Relaxed structures from a DFT study of interstitial O near the interface of orthorhombic HfO2(100) on amorphous SiO2

They can include metastable forms and reference structures, such as a clean host or a free molecule. Learned potentials proposed many of the starting structures, and made any amorphous part.

A periodic cell (Hf100O349Si74, charge -1, net moment 1 μB), relaxed in HSE06:
523
Lattice="11.312 11.2991 0 -11.2096 11.2991 0 0 0 25.829" pbc="T T T"
O -1.61 7.976 0.016
O -0.086 10.218 0.041
O -1.568 19.279 0.014
O -0.046 21.526 0.035
O -4.493 12.374 0.129
O 6.768 12.379 0.145
O 2.88 6.013 0.167
O -6.323 7.638 0.223
O 4.939 7.643 0.223
O 2.924 17.31 0.179
O 0.345 6.768 0.332
O -4.022 8.844 0.26
O 7.237 8.851 0.263
O -1.933 13.199 0.267
O 9.328 13.213 0.292
O 0.384 18.068 0.33
O -8.817 10.921 0.377
O 2.456 10.923 0.394
O -6.327 15.459 0.41
O 4.927 15.453 0.413
Hf -8.812 13.136 0.946
Hf 2.451 13.14 0.945
Hf -2.138 15.416 0.941
Hf -2.182 4.121 0.953
Hf 1.096 4.962 0.964
Hf 1.135 16.259 0.954
Hf -7.713 9.3 1.092
Hf 3.551 9.3 1.102
Hf -0.006 8.574 1.201
Hf 0.041 19.879 1.193
Hf 4.62 5.875 1.3
Hf -4.452 10.688 1.25
Hf 6.809 10.689 1.261
Hf -5.328 14.095 1.339
Hf 4.676 17.17 1.299
Hf -3.063 7.385 1.405
Hf -0.788 11.91 1.425
Hf 10.474 11.914 1.434
Hf 5.932 14.097 1.35
Hf -3.016 18.686 1.406
O -2.503 10.708 1.741
O 8.758 10.714 1.748
O -0.393 3.705 1.846
O -6.986 12.912 1.776
O 4.276 12.91 1.78
O -0.35 14.997 1.833
O -4.7 6.195 1.877
O 1.855 8.435 1.903
O -4.657 17.502 1.882
O 1.903 19.734 1.893
O 0.944 1.096 2.444
O 2.012 3.396 2.428
O -5.945 10.059 2.392
O 5.316 10.056 2.399
O 0.994 12.394 2.437
O -3.545 14.629 2.403
O 7.723 14.627 2.415
O 2.063 14.7 2.416
O -2.401 5.597 2.574
O -7.111 7.886 2.642
O -1.374 7.909 2.561
O 4.151 7.88 2.649
O -2.357 16.895 2.567
O -1.322 19.208 2.555
O 3.201 5.571 2.659
O -0.27 10.197 2.672
O -4.746 12.319 2.704
O 6.515 12.318 2.716
O 3.265 16.871 2.662
O -0.216 21.496 2.67
O 0.719 6.126 2.947
O 0.772 17.418 2.938
O -3.78 8.647 2.982
O 7.48 8.65 2.983
O -8.241 10.69 3.009
O 3.022 10.684 3.014
O -5.923 15.315 3.013
O 5.346 15.314 3.015
O -1.491 1.63 3.107
O -1.447 12.927 3.094
Hf 0.26 2.843 3.61
Hf -4.223 5.103 3.642
Hf 2.415 7.302 3.62
Hf -6.612 11.818 3.595
Hf 4.647 11.813 3.598
Hf 0.311 14.141 3.6
Hf -4.179 16.402 3.639
Hf 2.467 18.598 3.61
Hf -2.021 9.663 3.713
Hf 9.242 9.661 3.713
Hf 3.419 4.063 4.014
Hf -0.994 6.285 4.022
Hf -5.625 8.562 3.959
Hf 5.636 8.56 3.966
Hf -9.996 10.838 3.974
Hf 1.263 10.837 3.974
Hf -3.291 13.112 4.006
Hf 7.973 13.111 4.016
Hf 3.473 15.361 4.008
Hf -0.944 17.577 4.01
O 3.544 13.272 4.445
O -0.954 4.23 4.518
O -5.453 6.506 4.471
O 5.805 6.505 4.48
O 1.249 8.755 4.507
O -3.192 11.065 4.518
O 8.076 11.063 4.525
O -7.723 13.271 4.451
O -0.913 15.524 4.503
O 1.304 20.057 4.496
O 0.511 1.288 5.01
O -6.215 10.321 5.004
O 5.051 10.322 5.011
O 0.564 12.586 4.992
O -3.941 14.86 5.036
O 7.329 14.862 5.044
O -1.679 19.377 5.043
O 2.737 5.811 5.115
O -1.729 8.085 5.053
O 2.794 17.107 5.105
O 1.671 3.542 5.21
O -2.821 5.814 5.201
O -7.331 8.053 5.234
O 3.928 8.056 5.244
O -0.582 10.341 5.247
O 1.72 14.841 5.185
O -2.774 17.107 5.194
O -0.532 21.64 5.245
O -5.06 12.599 5.285
O 6.216 12.597 5.297
O 0.172 6.522 5.728
O -4.338 8.799 5.673
O 6.928 8.797 5.672
O -8.801 11.053 5.702
O 2.463 11.051 5.7
O -2.086 13.328 5.737
O 9.183 13.328 5.747
O -6.558 15.558 5.71
O 4.713 15.554 5.701
O 0.229 17.817 5.707
Hf -2.191 4.08 6.284
Hf 4.547 6.329 6.274
Hf 0.069 8.61 6.269
Hf -4.44 10.858 6.263
Hf 6.826 10.855 6.267
Hf -8.922 13.096 6.262
Hf 2.346 13.099 6.253
Hf -2.146 15.372 6.276
Hf 4.609 17.625 6.261
Hf 0.122 19.897 6.254
Hf -3.172 7.414 6.596
Hf -7.63 9.641 6.598
Hf 3.633 9.649 6.607
Hf -0.896 11.932 6.595
Hf 10.369 11.93 6.601
Hf -5.383 14.17 6.642
Hf 5.888 14.172 6.647
Hf 1.411 16.414 6.635
Hf -3.127 18.697 6.588
Hf 1.353 5.122 6.658
O -4.857 6.219 7.098
O 1.907 8.537 7.136
O -0.314 15.268 7.137
O -4.82 17.51 7.107
O 1.96 19.824 7.12
O -0.366 3.964 7.164
O -2.626 10.788 7.151
O 8.64 10.788 7.162
O -7.107 13.042 7.171
O 4.171 13.035 7.159
O 0.871 12.443 7.539
O 0.826 1.138 7.576
O -1.394 7.944 7.641
O -5.875 10.207 7.625
O 5.395 10.202 7.629
O -1.346 19.223 7.623
O 3.137 5.652 7.686
O -3.613 14.727 7.686
O 7.668 14.73 7.694
O 3.196 16.944 7.662
O -2.509 5.676 7.821
O -7.003 7.943 7.826
O 4.253 7.952 7.844
O -0.273 10.191 7.816
O -2.476 16.964 7.811
O -0.216 21.473 7.797
O 1.977 3.386 7.913
O -4.726 12.458 7.911
O 6.554 12.457 7.936
O 2.048 14.676 7.862
O 0.761 6.247 8.342
O -3.756 8.537 8.327
O 7.498 8.529 8.318
O -8.202 10.783 8.347
O 0.818 17.531 8.322
O -1.518 1.747 8.406
O 3.069 10.791 8.353
O -1.474 13.027 8.397
O -5.983 15.242 8.407
O 5.304 15.253 8.387
Hf 0.179 2.877 8.929
Hf -4.337 5.201 8.885
Hf 2.484 7.42 8.876
Hf -2.066 9.735 8.884
Hf 9.194 9.685 8.859
Hf -6.495 11.944 8.924
Hf 4.777 11.944 8.927
Hf 0.248 14.17 8.902
Hf -4.299 16.491 8.893
Hf 2.549 18.69 8.857
Hf -10.043 10.775 9.134
Hf -1.091 6.426 9.185
Hf 1.222 10.798 9.153
Hf -1.034 17.666 9.169
Hf 3.406 4.037 9.336
Hf -5.583 8.66 9.263
Hf 5.675 8.672 9.279
Hf -3.317 13.195 9.305
Hf 7.956 13.215 9.328
Hf 3.469 15.327 9.31
O 1.262 20.023 9.635
O -5.587 6.573 9.659
O 5.669 6.578 9.675
O 1.175 8.737 9.651
O -0.973 4.348 9.823
O -0.967 15.606 9.781
O -3.126 11.188 9.896
O 8.262 11.215 9.94
O 0.791 12.563 10.019
O -7.707 13.257 9.963
O 3.629 13.282 9.953
O 0.62 1.216 10.085
O 2.709 5.83 10.243
O -1.705 8.175 10.236
O -6.155 10.421 10.208
O 5.162 10.444 10.22
O 2.785 17.112 10.22
O -1.648 19.411 10.207
O -0.539 21.616 10.333
O -2.875 5.967 10.378
O -0.612 10.425 10.393
O -3.947 14.98 10.368
O 7.338 15.004 10.371
O -2.839 17.232 10.377
O -7.399 8.161 10.497
O 3.866 8.192 10.517
O 1.665 14.847 10.509
O 1.592 3.534 10.605
O 6.236 12.749 10.587
O -5.092 12.751 10.553
O -4.347 8.881 10.95
O 6.987 8.917 10.934
O 0.006 6.57 11.009
O -6.589 15.61 11.03
O 4.702 15.6 11.006
O 0.065 17.805 10.986
O -2.14 2.199 11.122
O -9.004 10.818 11.087
O 2.251 10.81 11.078
O -2.11 13.461 11.075
Hf 4.428 6.415 11.428
Hf 0.117 8.685 11.439
Hf 4.486 17.673 11.407
Hf 0.175 19.895 11.406
Hf -2.257 4.261 11.467
Hf -9.052 12.847 11.483
Hf 2.245 12.893 11.491
Hf -2.216 15.538 11.467
Hf -4.598 10.908 11.598
Hf 6.721 10.917 11.638
Hf 10.003 11.696 11.642
Hf 1.212 5.26 11.835
Hf -3.067 7.546 11.835
Hf -1.328 11.715 11.841
Hf 1.285 16.481 11.845
Hf -3.008 18.82 11.819
O -4.905 6.321 12.133
O 6.352 6.361 12.135
Hf -5.348 14.336 12.055
Hf 5.929 14.33 12.067
O 1.811 8.265 12.296
Hf -7.924 9.457 12.265
Hf 3.314 9.552 12.336
O 1.867 19.508 12.268
O -0.374 15.249 12.401
O -0.457 3.974 12.508
O -2.892 10.839 12.536
O 0.486 12.649 12.513
O 0.279 1.471 12.587
O 8.448 11.043 12.562
O 2.991 5.799 12.805
O 3.061 17.068 12.796
O -1.38 8.124 12.883
O 3.534 12.141 12.9
O -7.755 12.296 12.929
O -1.338 19.44 12.857
O -0.243 21.57 12.9
O -2.516 5.775 12.958
O -6.111 10.345 13.034
O -0.317 10.266 12.992
O -2.448 17.065 12.958
O -6.662 7.706 13.128
O 5.229 10.312 13.076
O -5.137 12.547 13.058
O 6.146 12.545 13.076
O 1.91 14.52 13.101
O 1.881 3.26 13.249
O 4.595 7.719 13.16
O -3.832 15.126 13.161
O 7.49 15.075 13.191
Si 0.044 13.979 13.337
Si 0.272 2.853 13.398
O -1.618 13.357 13.413
Si -5.192 7.177 13.545
O -3.994 8.205 13.549
O 7.285 8.241 13.523
O 4.52 14.615 13.489
O -6.692 14.692 13.548
Si 6.081 7.218 13.552
Si -6.429 11.802 13.729
Si 4.871 11.777 13.747
O 0.84 17.132 13.732
O 0.797 5.829 13.762
Si -0.955 9.201 14.039
Si -0.879 20.535 13.986
Si -3.48 5.122 14.11
Si -3.432 16.433 14.107
O -8.523 9.807 14.15
O 2.713 9.832 14.229
Si 2.276 6.1 14.301
Si 3.107 14.717 14.255
Si 2.318 17.355 14.284
Si 3.153 3.484 14.356
O -4.825 5.952 14.587
O -4.75 17.299 14.595
O 0.389 19.976 14.799
O -0.271 2.641 14.856
O 0.312 8.661 14.865
O 0.185 14.002 14.921
O 2.888 4.859 15.147
O -2.093 9.555 15.13
O 9.213 9.568 15.109
O 2.896 16.083 15.098
Si 1.965 20.157 15.139
O 2.546 7.396 15.198
Si 1.884 8.878 15.209
O 2.608 18.666 15.162
O -6.441 11.966 15.357
O 4.852 11.969 15.37
O 2.891 13.564 15.382
O -2.549 16.253 15.448
O -2.594 4.968 15.451
O -8.353 13.631 15.458
O -10.831 11.565 15.978
O 0.474 11.565 16.012
Si -0.254 1.726 16.185
Si -0.033 13.079 16.205
Si -7.1 13.11 16.328
Si 4.135 13.121 16.294
O -1.78 7.324 16.445
O -1.698 18.605 16.414
O -1.625 12.967 16.505
O -6.149 14.429 16.506
O 5.053 14.464 16.474
Si -2.087 8.909 16.624
O 9.504 12.826 16.584
Si -1.98 20.195 16.596
Si -1.893 5.74 16.698
O 1.791 9.458 16.743
Si -1.816 17.019 16.682
O 1.897 20.772 16.658
O -0.503 4.978 17.036
O -0.429 16.247 17.012
Si 0.669 21.709 17.123
Si 0.564 10.422 17.169
O 7.489 14.373 17.24
O 0.518 2.59 17.312
O -3.712 14.329 17.275
O -3.516 9.116 17.412
O 7.809 9.115 17.4
O -0.858 9.642 17.403
O 0.685 13.897 17.402
O -0.734 20.905 17.375
Si -5.162 14.847 17.713
Si 6.034 14.89 17.68
O -7.517 12.672 17.838
O 3.709 12.691 17.811
Si -2.478 13.449 17.78
Si 8.665 13.453 17.808
Si -0.251 3.774 18.103
O -2.677 5.548 18.081
Si -0.142 15.085 18.118
O -5.109 16.419 18.122
O 6.101 16.46 18.1
O -2.582 16.84 18.081
O -10.276 11.214 18.484
O 0.853 11.262 18.526
O -3.049 12.17 18.572
O -1.614 3.073 18.663
O 7.994 12.264 18.657
O -1.494 14.368 18.689
Si -4.223 8.891 18.877
Si 7.086 8.885 18.858
Si -3.972 5.793 18.969
O -5.633 14.016 19.015
O 5.563 14.068 18.986
Si -3.874 17.08 18.976
O 5.471 9.036 19.139
O -5.835 9.035 19.168
O 0.618 4.277 19.34
O -3.989 7.359 19.282
O 7.306 7.352 19.264
Si -6.948 13.13 19.302
Si 4.265 13.159 19.276
O 0.698 15.65 19.344
O 1.252 6.843 19.661
O 1.301 18.212 19.693
O -3.511 9.933 19.886
O 7.799 9.922 19.878
O 10.05 11.297 19.893
Si -2.786 11.369 19.941
Si 8.468 11.386 19.922
Si 0.382 22.233 19.932
Si 0.314 10.88 19.994
O 0.535 9.302 20.067
O -6.504 11.821 20.111
O 4.732 11.859 20.09
O 0.54 20.66 20.144
O -1.23 11.184 20.184
O 3.08 8.668 20.341
O -7.9 13.95 20.344
O 3.306 13.97 20.325
O -3.834 5.043 20.384
Si 1.132 5.387 20.358
O -8.212 8.737 20.397
O -3.746 16.354 20.407
Si 1.209 16.745 20.368
Si 1.55 8.174 20.536
Si -6.605 8.775 20.592
Si 4.681 8.767 20.552
Si 1.573 19.535 20.586
O 2.604 5.058 20.894
O 2.688 16.411 20.887
O 1.073 11.701 21.135
O -10.269 11.785 21.118
O -3.312 12.257 21.159
O 5.117 15.611 21.197
O -6.142 15.675 21.171
O -6.111 7.423 21.334
O 5.19 7.435 21.321
O 8.089 12.171 21.257
Si 3.567 3.888 21.393
Si 3.593 15.192 21.385
O 5.032 9.914 21.642
O 0.174 5.488 21.663
O -6.22 9.904 21.692
Si -6.543 11.473 21.693
Si 4.734 11.487 21.667
Si -4.645 15.93 21.675
Si 6.616 15.897 21.668
O 0.245 16.811 21.671
O 1.105 7.888 22.071
O 1.139 19.222 22.116
O 7.287 14.55 22.23
O -7.978 11.739 22.32
O -4.027 14.574 22.269
O 3.334 11.769 22.36
Si -4.004 12.978 22.39
Si 7.312 12.956 22.396
Si -9.544 11.978 22.532
O 5.824 12.348 22.486
O -5.489 12.362 22.531
Si 1.757 11.947 22.555
O -4.783 5.755 22.8
Si 0.462 6.593 22.819
O -4.727 17.081 22.813
Si 0.508 17.907 22.837
Si -5.815 7.005 22.873
Si 5.452 7.032 22.869
O 3.379 3.649 22.99
O 3.376 14.958 22.979
O 1.382 2.151 23.137
O 1.42 13.414 23.145
O 4.075 6.702 23.627
O -10.039 10.897 23.643
O 4.129 17.969 23.645
O -0.895 6.763 23.67
O -5.1 8.2 23.726
O 6.157 8.232 23.724
O 1.269 10.86 23.661
O -3.133 12.696 23.732
O -0.859 18.064 23.672
O 8.142 12.704 23.766
O 1.617 6.195 23.858
O 1.661 17.496 23.87
Si 2.514 2.849 24.11
Si 2.542 14.143 24.106
Si 2.821 6.954 24.653
Si 2.873 18.245 24.661
O -7.902 13.034 24.94
O 3.358 13.046 24.94
O 2.649 8.476 25.158
Si -5.397 8.668 25.226
Si 5.862 8.68 25.23
Si -10.119 11.072 25.231
Si 1.158 11.057 25.242
Si -3.301 13.214 25.23
O 2.706 19.772 25.151
Si -1.107 6.433 25.258
Si 7.96 13.224 25.256
Si -1.07 17.735 25.259
O 1.883 3.576 25.476
O -0.618 4.789 25.511
O 1.912 14.873 25.468
O -0.58 16.09 25.503
O -6.064 10.093 25.61
O 5.195 10.102 25.622
O -3.788 14.712 25.594
O 7.47 14.721 25.611
O 0.641 12.523 25.748
O 0.583 1.236 25.753
O -2.653 5.89 25.804
O -2.614 17.192 25.803
